Relaxed structures from a DFT study of an extra N atom in amorphous WSi2

They can include metastable forms, forms that only their symmetry keeps from distorting, and reference structures, such as a clean host or a free molecule. Many lattices were held, and may come from another functional. Learned potentials proposed many of the starting structures, and made any amorphous part.

A cell of the glass with one added N atom (1 N, 72 Si and 36 W atoms), relaxed in r2SCAN:
109
Lattice="11.4671 0.0241 0.0447 0.0233 11.587 -0.0918 0.0459 -0.0916 11.9189" pbc="T T T"
Si 7.785 7.258 0.083
W 7.39 4.018 0.193
Si 5.214 2.483 0.351
Si 3.933 10.072 0.538
W 10.254 3.279 0.683
Si 0.23 5.56 0.749
Si 5.435 7.331 0.69
Si 3.394 0.914 0.923
Si 0.636 10.697 0.853
Si 7.866 1.771 1.127
Si 3.074 7.745 1.085
Si 0.584 7.996 1.243
W 5.695 0.121 1.565
W 1.06 1.631 1.573
Si 2.552 3.667 1.708
Si 9.199 5.361 1.795
Si 7.406 9.606 1.904
W 9.296 7.88 2.04
Si 5.867 3.895 2.237
Si 9.779 10.539 2.182
W 6.743 6.132 2.394
Si 10.147 1.43 2.452
W 1.902 6.078 2.587
W 5.035 8.99 2.605
W 11.368 4.068 2.992
W 8.413 3.274 3.085
Si 4.334 6.633 3.066
W 4.131 2.23 3.184
Si 1.106 11.469 3.185
Si 6.704 1.457 3.277
W 0.229 9.169 3.333
Si 10.722 6.546 3.481
Si 2.764 9.682 3.727
Si 1.708 2.388 3.9
Si 3.516 4.414 3.909
Si 7.361 8.076 3.853
Si 4.79 11.233 3.872
W 7.303 10.8 4.185
Si 9.423 9.266 4.34
Si 8.345 5.443 4.504
Si 6.236 3.34 4.628
Si 8.92 1.142 4.682
Si 1.323 4.785 4.796
Si 5.748 5.627 4.895
Si 1.02 7.18 4.897
Si 4.271 8.306 5.01
W 2.651 0.27 5.131
Si 10.466 3.065 5.113
Si 0.258 10.853 5.464
Si 6.667 1.113 5.825
Si 4.257 1.971 5.793
W 10.52 5.596 5.758
W 3.358 6.07 5.79
Si 6.682 9.118 5.953
Si 1.13 2.026 6.223
W 8.255 3.273 6.187
W 1.992 8.971 6.215
Si 9.368 8.109 6.341
Si 8.552 10.778 6.45
W 7.396 6.556 6.551
W 10.307 1.044 6.842
Si 3.838 10.746 6.882
Si 3.831 3.835 7.042
Si 1.048 4.392 7.066
Si 0.061 7.459 7.219
W 4.884 8.44 7.45
Si 5.154 5.978 7.625
W 1.558 0.047 7.723
Si 9.096 5.11 7.68
W 10.709 9.88 7.775
W 5.764 2.119 7.96
Si 2.713 7.323 7.994
Si 8.107 1.359 8.074
Si 6.955 4.38 8.109
W 7.768 9.142 8.251
Si 5.915 10.92 8.356
Si 10.031 3.029 8.506
W 1.011 2.504 8.73
Si 1.47 9.406 8.739
Si 3.439 1.341 8.787
W 2.586 4.99 8.893
W 11.126 5.479 8.903
Si 9.876 7.913 9.088
N 4.666 5.381 9.327
Si 8.89 11.126 9.281
Si 11.086 0.466 9.372
Si 4.513 3.523 9.526
W 8.124 6.179 9.636
Si 6.241 7.759 9.552
Si 4.306 9.502 9.922
Si 2.55 11.201 10.077
Si 1.317 6.794 10.232
Si 6.72 2.222 10.295
Si 11.024 9.678 10.424
W 5.001 0.405 10.576
Si 9.046 2.395 10.612
W 4.022 7.024 10.583
Si 0.707 4.134 10.697
Si 6.016 5.47 10.684
Si 9.739 4.938 10.989
Si 0.463 1.823 11.108
W 2.875 2.702 11.109
W 1.899 9.064 11.19
Si 7.422 -0.06 11.448
W 10.482 7.339 11.392
W 6.304 9.352 11.567
W 9.997 0.226 11.749
Si 2.745 5.162 11.774
Si 8.965 9.426 11.861

A cell of the glass with one added N atom (1 N, 72 Si and 36 W atoms), relaxed in r2SCAN:
109
Lattice="11.6974 -0.0745 -0.1425 -0.0746 11.8536 -0.1595 -0.1432 -0.1586 11.5846" pbc="T T T"
W 6.936 0.376 -0.091
Si 1.562 11.39 -0.097
W 10.669 3.03 -0.042
W 3.948 10.61 -0.006
W 4.422 4.172 0.106
W 1.545 5.308 0.176
Si 6.413 5.627 0.273
W 11.538 7.9 0.284
Si 6.689 3.013 0.384
Si 10.478 10.215 0.488
W 5.532 7.944 0.699
Si 9.17 1.078 0.86
W 2.992 1.527 1.043
W 8.599 6.591 1.136
W 2.57 8.162 1.232
Si 7.676 9.033 1.246
Si 1.105 3.003 1.328
Si 10.857 5.328 1.252
Si 8.709 3.896 1.65
W 0.021 0.504 1.65
Si 3.789 6.094 1.707
Si 5.124 0.441 1.753
Si 4.901 2.824 2.193
Si 9.951 8.421 2.214
Si 4.564 9.429 2.333
Si 0.581 9.781 2.303
Si 10.636 2.468 2.408
W 8.731 10.954 2.392
W 2.693 11.128 2.399
W 7.242 1.784 2.488
Si 1.216 6.322 2.458
W 2.772 4.074 2.742
Si 6.578 7.386 2.833
Si 1.658 1.439 3.33
Si 6.45 11.173 3.388
Si 10.812 11.674 3.597
Si 8.313 5.891 3.697
W 10.802 6.235 3.687
Si 2.8 8.244 3.722
W 9.343 3.532 4.126
Si 6.788 3.631 4.086
Si 0.537 4.288 4.183
Si 8.185 9.361 4.276
W 10.673 9.287 4.401
Si 8.54 0.932 4.465
Si 2.947 5.827 4.566
Si 1.588 10.304 4.596
Si 4.008 2.96 4.652
Si 3.438 0.533 4.756
W 4.46 10.049 4.761
W 5.873 1.334 4.946
Si 5.357 5.361 4.88
Si 0.828 7.734 5.133
Si 10.987 2.042 5.234
W 6.803 7.507 5.284
Si 9.332 7.429 5.494
Si 4.369 7.598 5.509
W 1.724 2.48 5.636
Si 10.213 5.164 5.948
Si 9.343 10.851 6.008
Si 8.089 2.845 6.086
Si 6.645 9.942 6.113
W -0.008 11.735 6.071
W 1.15 5.591 6.401
Si 5.624 3.078 6.642
Si 3.196 4.292 6.672
Si 5.116 11.719 6.715
Si 11.103 9.191 6.844
W 2.566 11.414 6.808
W 7.711 0.591 7.049
Si 6.337 5.556 7.031
Si 3.593 9.208 7.142
Si 10.125 1.347 7.428
Si 0.082 3.664 7.446
Si 3.414 6.702 7.586
Si 3.141 1.809 7.726
N 4.123 3.242 7.829
W 8.574 6.467 7.76
Si 6.434 8.114 7.811
Si 11.127 6.571 7.925
Si 0.864 1.472 7.966
W 1.4 8.247 8.135
W 7.321 3.588 8.291
Si 9.665 4.205 8.254
W 10.036 10.867 8.435
Si 0.849 10.767 8.499
Si 8.666 8.828 8.641
W 6.748 10.631 8.605
Si 4.201 10.92 8.948
Si 6.522 1.354 9.258
Si 4.997 3.637 9.338
W 4.459 8.445 9.328
W 5.551 6.035 9.427
W 8.971 1.112 9.711
Si 11.362 9.054 9.715
W 2.404 0.682 9.773
Si 0.26 3.847 9.788
Si 0.854 6.715 9.971
Si 7.874 5.801 10.14
Si 11.515 0.85 10.332
W 10.303 5.497 10.328
Si 8.428 3.508 10.541
Si 2.112 8.939 10.493
Si 8.571 10.539 10.527
Si 2.32 2.955 10.684
Si 4.607 1.4 10.829
Si 9.175 7.879 10.773
Si 3.406 6.492 10.872
Si 6.082 9.678 10.873

A cell of the glass after its guest was taken out (72 Si and 36 W atoms), relaxed in r2SCAN:
108
Lattice="11.6974 -0.0745 -0.1425 -0.0746 11.8536 -0.1595 -0.1432 -0.1586 11.5846" pbc="T T T"
W 10.621 3.016 -0.057
W 3.98 10.602 -0.028
W 4.391 4.165 0.094
W 1.537 5.273 0.152
Si 6.385 5.591 0.222
Si 6.655 2.971 0.367
W 11.398 7.758 0.505
Si 10.431 10.142 0.594
W 5.48 7.908 0.7
Si 9.132 1.057 0.873
W 2.963 1.513 1
W 8.503 6.558 1.177
W 2.527 8.169 1.231
Si 1.056 2.962 1.285
Si 10.784 5.273 1.257
Si 7.589 9.055 1.267
W -0.017 0.495 1.643
Si 5.09 0.438 1.725
Si 8.64 3.876 1.656
Si 3.737 6.087 1.693
Si 4.856 2.82 2.152
Si 9.786 8.422 2.299
Si 4.508 9.409 2.347
W 2.655 11.156 2.307
Si 10.562 2.454 2.396
Si 1.204 6.278 2.434
Si 0.575 9.743 2.356
W 8.68 10.953 2.432
W 7.175 1.745 2.509
W 2.711 4.065 2.694
Si 6.516 7.334 2.842
Si 1.562 1.495 3.294
Si 6.393 11.218 3.436
W 10.788 6.235 3.639
Si 10.821 11.658 3.597
Si 8.301 5.887 3.721
Si 2.81 8.22 3.76
W 9.278 3.517 4.145
Si 6.75 3.587 4.088
Si 0.532 4.308 4.157
Si 8.213 9.393 4.316
W 10.698 9.282 4.432
Si 3.432 0.607 4.526
Si 8.482 0.924 4.508
Si 3.942 2.981 4.55
Si 3.033 5.788 4.574
Si 1.713 10.486 4.601
Si 5.459 5.49 4.702
W 4.415 10.072 4.778
W 5.777 1.327 5.094
Si 0.847 7.713 5.09
Si 11.006 2.058 5.162
W 6.822 7.565 5.273
Si 9.34 7.421 5.499
W 1.721 2.547 5.606
Si 4.388 7.696 5.663
Si 10.207 5.147 5.949
Si 9.465 10.84 6.036
Si 8.008 2.806 6.109
Si 6.698 9.93 6.139
W 0.175 -0.082 6.184
Si 5.508 3.425 6.438
W 1.158 5.598 6.396
Si 3.206 4.263 6.747
W 3.002 0.051 6.9
Si 11.18 9.135 6.865
Si 5.353 11.671 6.886
Si 6.33 5.648 6.968
W 7.837 0.547 7.08
Si 3.344 9.423 7.178
Si 10.225 1.322 7.432
Si 0.114 3.64 7.46
Si 3.425 6.652 7.57
W 8.577 6.446 7.75
Si 6.497 8.111 7.837
Si 0.999 1.456 7.92
Si 3.335 2.216 7.997
Si 11.108 6.536 7.963
Si 1.178 10.644 8.12
W 1.402 8.11 8.178
W 7.19 3.564 8.268
Si 9.579 4.154 8.265
W 10.181 10.854 8.462
Si 8.784 8.79 8.663
W 6.856 10.57 8.653
Si 4.284 10.935 8.941
Si 6.605 1.317 9.28
Si 4.843 3.553 9.259
W 4.454 8.423 9.271
W 5.48 5.98 9.372
W 9.056 1.018 9.72
W 2.43 0.632 9.769
Si 0.23 3.881 9.788
Si 7.816 5.697 10.07
Si -0.089 9.345 10.127
Si 0.712 6.861 10.161
W 10.231 5.463 10.339
Si 2.252 8.919 10.441
Si -0.112 0.949 10.489
Si 8.374 3.43 10.479
Si 8.648 10.498 10.542
Si 2.308 2.939 10.639
Si 3.338 6.499 10.833
Si 9.159 7.818 10.81
Si 4.62 1.331 10.858
Si 6.078 9.616 10.852
Si 1.321 11.094 11.385
W 6.797 0.156 11.492

A cell of the glass with one added N atom (1 N, 72 Si and 36 W atoms), relaxed in r2SCAN:
109
Lattice="11.6974 -0.0745 -0.1425 -0.0746 11.8536 -0.1595 -0.1432 -0.1586 11.5846" pbc="T T T"
W 7.005 0.316 -0.067
Si 1.59 11.42 -0.077
W 10.669 3.029 -0.038
W 3.969 10.613 0.006
W 4.431 4.21 0.088
W 1.574 5.322 0.208
W 11.569 7.916 0.228
Si 6.439 5.624 0.251
Si 6.678 2.997 0.352
Si 10.525 10.222 0.47
W 5.542 7.921 0.694
Si 9.196 1.1 0.892
W 3.016 1.546 1.057
W 8.633 6.6 1.115
W 2.584 8.153 1.247
Si 7.701 9.031 1.209
Si 1.12 3.013 1.347
Si 10.881 5.338 1.254
W 0.046 0.524 1.646
Si 8.712 3.904 1.66
Si 3.796 6.063 1.722
Si 5.133 0.463 1.756
Si 4.911 2.854 2.196
Si 9.998 8.422 2.208
Si 4.576 9.419 2.314
Si 0.605 9.777 2.314
Si 10.637 2.501 2.404
W 8.761 10.951 2.359
W 2.715 11.137 2.417
W 7.259 1.79 2.477
Si 1.245 6.329 2.483
W 2.789 4.057 2.802
Si 6.592 7.394 2.817
Si 1.717 1.468 3.329
Si 6.484 11.145 3.329
Si 10.826 11.683 3.571
Si 8.343 5.914 3.688
W 10.835 6.26 3.709
Si 2.794 8.243 3.732
W 9.327 3.55 4.144
Si 6.744 3.632 4.061
Si 0.587 4.31 4.237
Si 8.218 9.388 4.25
W 10.695 9.33 4.408
Si 8.58 0.989 4.475
Si 2.986 5.799 4.623
Si 1.573 10.362 4.619
W 4.482 10.038 4.726
Si 3.46 0.533 4.783
Si 4.111 3.031 4.793
Si 5.421 5.427 4.806
W 5.895 1.285 4.866
Si 11.077 2.045 5.022
W 6.839 7.575 5.241
Si 0.853 7.779 5.156
Si 9.349 7.46 5.503
Si 4.402 7.612 5.463
W 1.795 2.482 5.682
Si 10.201 5.183 5.917
Si 9.291 10.878 6.01
Si 7.842 2.947 6.089
Si 6.67 9.977 6.096
W -0.02 -0.012 6.239
W 1.181 5.611 6.43
Si 5.052 11.667 6.672
W 2.526 11.344 6.811
Si 11.14 9.303 6.851
W 7.655 0.632 7.032
Si 5.473 2.441 6.978
Si 3.212 4.19 6.97
Si 6.309 5.562 6.964
Si 3.617 9.19 7.107
Si 10.008 1.353 7.331
N 10.445 3.028 7.538
Si 3.421 6.724 7.51
Si 0.414 3.649 7.557
Si 3.413 1.719 7.754
W 8.543 6.469 7.769
Si 6.402 8.112 7.78
Si 1.055 1.391 7.944
Si 11.109 6.524 7.913
W 1.387 8.238 8.093
W 7.063 3.59 8.358
Si 9.439 4.158 8.355
W 9.991 10.949 8.471
Si 8.66 8.844 8.579
W 6.72 10.61 8.584
Si 0.821 10.799 8.559
Si 4.197 10.913 8.932
Si 4.526 3.893 9.05
Si 6.354 1.274 9.229
W 4.414 8.444 9.316
W 5.529 6.066 9.412
Si 11.314 9.021 9.635
W 2.464 0.66 9.797
W 8.748 1.112 9.796
Si 0.33 3.849 9.865
Si 0.867 6.684 9.95
Si 7.863 5.8 10.118
Si 11.438 0.825 10.299
W 10.317 5.473 10.304
Si 8.41 3.515 10.537
Si 2.074 8.948 10.513
Si 8.561 10.432 10.524
Si 2.388 2.952 10.652
Si 9.187 7.874 10.736
Si 6.079 9.647 10.846
Si 4.653 1.368 10.901
Si 3.404 6.519 10.886

A cell of the glass with one added N atom (1 N, 72 Si and 36 W atoms), relaxed in r2SCAN:
109
Lattice="11.6505 0.2769 -0.0096 0.2803 11.5556 -0.0369 -0.0101 -0.035 11.7562" pbc="T T T"
Si 7.912 1.054 0.094
Si 10.378 0.697 0.178
Si 2.403 9.48 0.248
Si 5.76 4.081 0.627
Si 5.05 10.908 0.624
W 11.57 2.991 0.816
Si 1.541 4.974 0.791
Si 11.363 9.6 0.835
Si 8.663 7.529 0.889
Si 9.028 3.001 1.044
Si 10.253 5.032 0.961
W 3.303 3.131 1.064
W 4.057 5.997 1.147
W 1.11 11.411 1.237
W 7.834 5.158 1.423
W 6.978 9.368 1.355
W 11.354 7.08 1.524
Si 9.263 10.335 1.553
Si 2.135 7.436 1.879
Si 7.316 11.714 1.946
Si 3.214 0.622 2.039
Si 5.352 1.894 1.971
Si 4.596 8.451 2.205
Si 6.382 6.909 2.453
W 9.549 1.256 2.71
Si 1.478 2.313 2.701
Si 2.314 9.754 2.769
W 5.541 4.171 3.048
Si 10.309 8.6 2.997
Si 10.907 3.606 3.241
Si 8.014 3.333 3.307
Si 3.143 4.858 3.274
Si 9.66 5.69 3.322
Si 0.849 5.619 3.437
Si 11.668 10.842 3.364
Si 6.113 10.201 3.61
W 3.799 2.377 3.978
W 8.681 10.132 3.981
W 6.57 1.235 4.13
W 0.941 8.076 4.081
W 1.939 0.353 4.236
W 7.305 5.578 4.466
Si 11.317 1.6 4.648
W 3.955 9.361 4.646
W 1.335 3.583 4.844
Si 3.012 7.024 4.896
Si 7.978 7.947 4.948
Si 5.421 7.261 5.036
Si 9.038 0.778 5.153
Si 4.377 0.27 5.28
Si 10.322 8.49 5.391
Si 6.078 3.333 5.549
W 4.241 5.006 5.601
Si 0.25 6.012 5.749
Si 7.264 11.007 5.795
Si 8.509 3.863 5.902
W 11.467 10.655 5.894
Si 10.831 3.924 6.143
W 9.418 6.234 6.276
Si 1.797 8.777 6.266
Si 3.152 2.781 6.465
Si 5.555 9.269 6.549
Si 2.296 11.074 6.532
W 0.623 1.698 6.953
W 7.561 1.736 7.039
Si 2.207 5.56 6.966
Si 9.374 11.04 7.226
W 6.871 7.192 7.252
W 3.771 7.734 7.327
Si 5.254 0.546 7.51
Si 9.905 2.118 7.891
Si 4.921 5.576 7.896
Si 8.958 8.24 7.989
Si 11.33 9.085 7.971
W 7.255 10.272 8.141
Si 11.531 11.553 8.24
Si 10.815 6.497 8.307
Si 6.546 3.429 8.531
W 9.011 4.414 8.494
Si 1.663 7.824 8.737
Si 2.244 0.276 8.818
Si 3.897 2.425 8.752
Si 11.667 3.584 8.751
Si 5.419 8.739 8.956
Si 1.927 5.17 9.252
Si 6.93 5.715 9.288
Si 6.73 1.113 9.487
Si 3.124 9.554 9.49
N 2.848 3.658 9.555
W 9.108 0.482 9.686
Si 3.883 6.74 9.809
W 4.804 11.563 9.89
Si 9.501 9.61 9.951
W 4.877 4.415 10.121
W 0.343 1.135 10.17
W 7.591 8.019 10.21
W 0.476 9.75 10.204
Si 9.989 2.952 10.433
W 11.376 5.405 10.475
Si 1.764 3.054 10.831
W 7.493 3.213 10.827
Si 8.811 5.71 10.804
Si 6.819 10.296 10.781
Si 10.983 7.823 10.889
W 1.835 7.087 11.144
Si 5.051 2.04 11.168
W 4.652 8.607 11.333
Si 2.59 0.885 11.409
Si 6.082 6.42 11.502
